Relaxed structures from a DFT study of cyclo[CCCCHCH] adsorbed on Al/Ir-terminated IrAl(110)

They can include metastable forms and reference structures, such as a clean host or a free molecule. Learned potentials proposed many of the starting structures, and made any amorphous part.

A slab (Al32C5H2Ir32), relaxed in rev-vdW-DF2 with the first 32 atoms held:
71
Lattice="10.4141 0 0 -3.4714 9.8185 0 0 0 22.5" pbc="T T F"
Ir 0.868 1.227 6
Al 3.471 1.227 6
Ir 6.075 1.227 6
Al 8.678 1.227 6
Al 0 3.682 6
Ir 2.603 3.682 6
Al 5.207 3.682 6
Ir 7.81 3.682 6
Ir -0.868 6.136 6
Al 1.736 6.136 6
Ir 4.339 6.136 6
Al 6.943 6.136 6
Al -1.736 8.591 6
Ir 0.868 8.591 6
Al 3.471 8.591 6
Ir 6.075 8.591 6
Al 0 0 8.126
Ir 2.603 0 8.126
Al 5.207 0 8.126
Ir 7.81 0 8.126
Ir -0.868 2.455 8.126
Al 1.736 2.455 8.126
Ir 4.339 2.455 8.126
Al 6.943 2.455 8.126
Al -1.736 4.909 8.126
Ir 0.868 4.909 8.126
Al 3.471 4.909 8.126
Ir 6.075 4.909 8.126
Ir -2.603 7.364 8.126
Al 0 7.364 8.126
Ir 2.603 7.364 8.126
Al 5.207 7.364 8.126
Ir 0.836 1.236 10.24
Ir 6.071 1.223 10.194
Ir 2.594 3.694 10.22
Ir 7.801 3.658 10.168
Ir 4.361 6.105 10.242
Ir -0.834 6.185 10.171
Ir 0.869 8.59 10.203
Ir 6.087 8.59 10.213
Al 3.465 1.223 10.27
Al 8.677 1.216 10.295
Al 0.029 3.653 10.281
Al 5.205 3.681 10.299
Al 1.755 6.128 10.305
Al 6.922 6.17 10.294
Al -1.754 8.603 10.318
Al 3.473 8.581 10.265
Al -1.661 4.957 12.027
Ir 2.627 0.001 12.299
Ir 4.34 2.432 12.288
Ir 2.603 7.376 12.291
Ir 4.306 9.806 12.283
Ir -0.87 2.479 12.398
Ir 0.901 4.803 12.381
Ir 6.157 4.922 12.373
Ir 7.667 7.416 12.42
Al 1.767 2.404 12.536
Al 6.908 2.407 12.493
Al 3.505 4.9 12.539
Al 0.004 7.377 12.494
Al 10.394 0.024 12.551
Al 5.151 7.375 12.558
Al 1.728 9.81 12.55
C 7.819 4.845 13.774
C 8.959 3.92 13.865
C -2.087 6.21 13.992
C -0.304 4.723 14.373
C -0.76 6.106 14.496
H 0.442 4.28 15.038
H -0.192 6.899 14.996

A slab (Al32C5H2Ir32), relaxed in rev-vdW-DF2 with the first 32 atoms held:
71
Lattice="10.4141 0 0 -3.4714 9.8185 0 0 0 22.5" pbc="T T F"
Ir 0.868 1.227 6
Al 3.471 1.227 6
Ir 6.075 1.227 6
Al 8.678 1.227 6
Al 0 3.682 6
Ir 2.603 3.682 6
Al 5.207 3.682 6
Ir 7.81 3.682 6
Ir -0.868 6.136 6
Al 1.736 6.136 6
Ir 4.339 6.136 6
Al 6.943 6.136 6
Al -1.736 8.591 6
Ir 0.868 8.591 6
Al 3.471 8.591 6
Ir 6.075 8.591 6
Al 0 0 8.126
Ir 2.603 0 8.126
Al 5.207 0 8.126
Ir 7.81 0 8.126
Ir -0.868 2.455 8.126
Al 1.736 2.455 8.126
Ir 4.339 2.455 8.126
Al 6.943 2.455 8.126
Al -1.736 4.909 8.126
Ir 0.868 4.909 8.126
Al 3.471 4.909 8.126
Ir 6.075 4.909 8.126
Ir -2.603 7.364 8.126
Al 0 7.364 8.126
Ir 2.603 7.364 8.126
Al 5.207 7.364 8.126
Ir 0.842 1.246 10.22
Ir 6.075 1.215 10.186
Al 8.655 1.195 10.205
Al 5.215 3.685 10.208
Ir 7.837 3.664 10.221
Ir 4.337 6.144 10.187
Al -1.736 8.6 10.208
Ir 0.876 8.591 10.187
Al 3.471 8.591 10.246
Ir 6.063 8.587 10.186
Al 3.46 1.244 10.283
Al -0.006 3.673 10.317
Ir 2.54 3.714 10.295
Ir -0.817 6.087 10.295
Al 1.744 6.149 10.294
Al 6.961 6.132 10.283
Ir 7.811 0.001 12.246
Ir 4.447 2.491 12.241
Ir 6.019 4.892 12.247
Ir -2.606 7.479 12.241
Ir -0.866 9.761 12.248
Ir 9.521 2.417 12.347
Ir 2.638 7.413 12.275
Al 3.531 4.943 12.409
Al 0.012 7.432 12.409
Al 5.211 0.027 12.498
Al 0.022 0.054 12.52
Al 6.986 2.493 12.519
Al 5.231 7.377 12.498
Ir 0.921 4.985 12.611
Al 2.056 2.222 12.861
Al 8.354 5.132 12.853
C -0.179 3.431 13.917
C 1.253 3.397 14.21
C -0.689 4.77 14.207
C 1.603 4.697 14.727
C 0.419 5.534 14.725
H 2.581 5.001 15.101
H 0.379 6.558 15.098

A slab (Al32C5H2Ir32), relaxed in rev-vdW-DF2 with the first 32 atoms held:
71
Lattice="10.4141 0 0 -3.4714 9.8185 0 0 0 22.5" pbc="T T F"
Ir 0.868 1.227 6
Al 3.471 1.227 6
Ir 6.075 1.227 6
Al 8.678 1.227 6
Al 0 3.682 6
Ir 2.603 3.682 6
Al 5.207 3.682 6
Ir 7.81 3.682 6
Ir -0.868 6.136 6
Al 1.736 6.136 6
Ir 4.339 6.136 6
Al 6.943 6.136 6
Al -1.736 8.591 6
Ir 0.868 8.591 6
Al 3.471 8.591 6
Ir 6.075 8.591 6
Al 0 0 8.126
Ir 2.603 0 8.126
Al 5.207 0 8.126
Ir 7.81 0 8.126
Ir -0.868 2.455 8.126
Al 1.736 2.455 8.126
Ir 4.339 2.455 8.126
Al 6.943 2.455 8.126
Al -1.736 4.909 8.126
Ir 0.868 4.909 8.126
Al 3.471 4.909 8.126
Ir 6.075 4.909 8.126
Ir -2.603 7.364 8.126
Al 0 7.364 8.126
Ir 2.603 7.364 8.126
Al 5.207 7.364 8.126
Ir 0.886 1.232 10.204
Ir 6.08 1.22 10.202
Ir 2.589 3.689 10.228
Ir 7.81 3.673 10.195
Ir -0.888 6.107 10.167
Ir 4.325 6.156 10.234
Ir 0.889 8.615 10.162
Ir 6.104 8.554 10.237
Al 3.478 1.228 10.312
Al 8.692 1.221 10.259
Al 0.007 3.669 10.297
Al 5.206 3.675 10.271
Al 1.764 6.114 10.268
Al 6.94 6.134 10.306
Al -1.754 8.601 10.288
Al 3.479 8.606 10.306
Al 0.086 7.319 12.05
Ir 2.506 0.024 12.326
Ir 7.852 0.021 12.281
Ir 4.389 2.431 12.304
Ir 9.538 2.434 12.288
Ir 6.078 4.877 12.29
Ir 2.643 7.307 12.348
Ir 0.888 4.925 12.355
Al 8.655 4.86 12.444
Ir -2.544 7.373 12.399
Al 10.404 0.007 12.546
Al 1.739 2.467 12.534
Al 3.504 4.866 12.494
Al 5.258 7.361 12.533
Al 6.963 2.446 12.551
Al 5.392 0.158 12.965
C -0.2 8.522 13.703
C -0.87 7.281 13.851
C 1.243 8.426 14.04
C 0.199 6.276 14.246
C 1.466 7.065 14.431
H -0.022 5.459 14.94
H 2.277 6.703 15.065

A slab (Al32C5H2Ir32), relaxed in rev-vdW-DF2 with the first 32 atoms held:
71
Lattice="10.4141 0 0 -3.4714 9.8185 0 0 0 22.5" pbc="T T F"
Ir 0.868 1.227 6
Al 3.471 1.227 6
Ir 6.075 1.227 6
Al 8.678 1.227 6
Al 0 3.682 6
Ir 2.603 3.682 6
Al 5.207 3.682 6
Ir 7.81 3.682 6
Ir -0.868 6.136 6
Al 1.736 6.136 6
Ir 4.339 6.136 6
Al 6.943 6.136 6
Al -1.736 8.591 6
Ir 0.868 8.591 6
Al 3.471 8.591 6
Ir 6.075 8.591 6
Al 0 0 8.126
Ir 2.603 0 8.126
Al 5.207 0 8.126
Ir 7.81 0 8.126
Ir -0.868 2.455 8.126
Al 1.736 2.455 8.126
Ir 4.339 2.455 8.126
Al 6.943 2.455 8.126
Al -1.736 4.909 8.126
Ir 0.868 4.909 8.126
Al 3.471 4.909 8.126
Ir 6.075 4.909 8.126
Ir -2.603 7.364 8.126
Al 0 7.364 8.126
Ir 2.603 7.364 8.126
Al 5.207 7.364 8.126
Ir 0.887 1.2 10.239
Ir 6.109 1.276 10.172
Ir 2.618 3.677 10.22
Ir 7.808 3.683 10.203
Ir -0.871 6.132 10.194
Ir 4.302 6.147 10.242
Ir 0.849 8.575 10.168
Ir 6.07 8.602 10.213
Al 3.434 1.245 10.281
Al 8.695 1.214 10.318
Al -0.002 3.674 10.27
Al 5.192 3.697 10.305
Al 1.735 6.134 10.299
Al 6.932 6.135 10.264
Al -1.746 8.586 10.295
Al 3.51 8.583 10.294
Al 5.226 0.087 12.027
Ir -0.876 2.478 12.299
Ir 0.846 4.902 12.288
Ir 6.086 4.913 12.291
Ir 7.809 7.328 12.283
Ir 2.625 0.006 12.398
Ir 4.226 2.451 12.381
Ir 2.587 7.446 12.373
Ir 4.435 9.701 12.42
Al 1.676 2.468 12.536
Al 6.954 2.465 12.493
Al 3.451 4.938 12.539
Al -0.034 7.315 12.492
Al 8.672 4.9 12.55
Al 5.236 7.316 12.558
Al -3.443 9.808 12.551
C 1.959 8.987 13.773
C 0.706 9.753 13.865
C 6.548 0.104 13.99
C 4.55 1.287 14.373
C 6.006 1.32 14.494
H 3.883 1.841 15.039
H 6.566 2.119 14.993

A slab (Al32C5H2Ir32), relaxed in rev-vdW-DF2 with the first 32 atoms held:
71
Lattice="10.4141 0 0 -3.4714 9.8185 0 0 0 22.5" pbc="T T F"
Ir 0.868 1.227 6
Al 3.471 1.227 6
Ir 6.075 1.227 6
Al 8.678 1.227 6
Al 0 3.682 6
Ir 2.603 3.682 6
Al 5.207 3.682 6
Ir 7.81 3.682 6
Ir -0.868 6.136 6
Al 1.736 6.136 6
Ir 4.339 6.136 6
Al 6.943 6.136 6
Al -1.736 8.591 6
Ir 0.868 8.591 6
Al 3.471 8.591 6
Ir 6.075 8.591 6
Al 0 0 8.126
Ir 2.603 0 8.126
Al 5.207 0 8.126
Ir 7.81 0 8.126
Ir -0.868 2.455 8.126
Al 1.736 2.455 8.126
Ir 4.339 2.455 8.126
Al 6.943 2.455 8.126
Al -1.736 4.909 8.126
Ir 0.868 4.909 8.126
Al 3.471 4.909 8.126
Ir 6.075 4.909 8.126
Ir -2.603 7.364 8.126
Al 0 7.364 8.126
Ir 2.603 7.364 8.126
Al 5.207 7.364 8.126
Ir 0.891 1.221 10.234
Ir 6.066 1.23 10.202
Ir 2.558 3.697 10.237
Ir 7.802 3.679 10.195
Ir -0.89 6.108 10.167
Ir 4.338 6.155 10.204
Ir 0.883 8.62 10.162
Ir 6.086 8.58 10.228
Al 3.482 1.24 10.306
Al 8.672 1.224 10.271
Al -0.001 3.679 10.306
Al 5.197 3.694 10.258
Al 1.751 6.123 10.288
Al 6.928 6.139 10.297
Al -1.766 8.611 10.268
Al 3.47 8.598 10.312
Al -0.071 7.43 12.049
Ir 2.537 0.019 12.348
Ir 7.772 0.04 12.303
Ir 9.515 2.448 12.29
Ir 4.345 2.502 12.281
Ir 6.059 4.895 12.288
Ir 2.658 7.281 12.326
Al 8.639 4.871 12.444
Ir 0.857 4.97 12.399
Ir -2.595 7.389 12.355
Al 10.363 0.017 12.494
Al 1.716 2.502 12.534
Al 3.481 4.903 12.547
Al 5.218 7.372 12.534
Al 6.928 2.472 12.55
Al 5.293 0.228 12.964
C 1.158 7.564 13.703
C 0.213 6.518 13.851
C 0.586 8.892 14.039
C -1.091 7.19 14.247
C -0.771 8.647 14.431
H -1.788 6.708 14.94
H -1.384 9.29 15.064
